Relaxed structures: CdPSe3 on ZrS2

In the stack, the two sheets are strained by up to about 3% to share a cell.

The stack (Cd8P8S26Se24Zr13), relaxed in r2SCAN+rVV10:
79
Lattice="13.1555 0 0 -6.5778 11.393 0 0 0 23.8169" pbc="T T F"
S 7.594 0.288 6.983
S 4.044 1.166 6.984
S 0.507 2.042 6.988
S 10.124 2.923 6.983
S 6.576 3.799 6.98
S 3.03 4.673 6.986
S -0.505 5.551 6.988
S 9.108 6.434 6.985
S 5.565 7.307 6.985
S 2.026 8.18 6.987
S -1.519 9.054 6.987
S -5.063 9.933 6.988
S 4.559 10.811 6.988
Zr 9.615 0.874 8.439
Zr 6.072 1.753 8.434
Zr 2.526 2.63 8.443
Zr -1.015 3.505 8.44
Zr 8.601 4.383 8.434
Zr 5.059 5.258 8.437
Zr 1.518 6.136 8.443
Zr -2.022 7.012 8.443
Zr 7.592 7.89 8.445
Zr 4.052 8.763 8.442
Zr 0.506 9.639 8.44
Zr -3.036 10.519 8.441
Zr 0 0 8.45
S 2.028 0.583 9.906
S 11.638 1.466 9.901
S 8.098 2.342 9.878
S 4.554 3.205 9.886
S 1.008 4.089 9.899
S -2.536 4.969 9.897
S 7.075 5.842 9.888
S 3.542 6.716 9.902
S 0.002 7.596 9.905
S -3.541 8.474 9.9
S 6.073 9.348 9.907
S 2.537 10.226 9.893
S -1.007 11.1 9.892
Se 4.609 0.114 13.287
Se 11.191 0.102 13.266
Se 1.39 2.167 13.268
Se 7.967 2.162 13.301
Se -1.786 3.929 13.279
Se 4.792 3.943 13.288
Se 1.329 5.805 13.275
Se 7.92 5.803 13.292
Se -1.895 7.867 13.272
Se 4.681 7.863 13.277
Se -5.081 9.63 13.267
Se 1.493 9.622 13.285
P 0.312 3.966 13.913
P 6.89 3.97 13.925
P -2.983 9.663 13.912
P 3.598 9.662 13.913
Cd 0.311 0.17 14.983
Cd 6.886 0.167 14.99
Cd -2.976 5.866 14.988
Cd 3.596 5.869 14.987
Cd 3.596 2.067 15.103
Cd 10.181 2.068 15.103
Cd 0.311 7.764 15.1
Cd 6.888 7.768 15.102
P 0.31 3.967 16.17
P 6.888 3.968 16.177
P -2.981 9.663 16.17
P 3.597 9.662 16.17
Se 2.517 0.069 16.807
Se 9.098 0.07 16.806
Se -0.708 2.131 16.807
Se 5.868 2.133 16.809
Se 2.408 4.003 16.807
Se 8.986 4.003 16.811
Se -0.77 5.767 16.806
Se 5.808 5.769 16.809
Se -3.998 7.828 16.807
Se 2.581 7.827 16.809
Se -0.882 9.7 16.807
Se 5.696 9.702 16.806
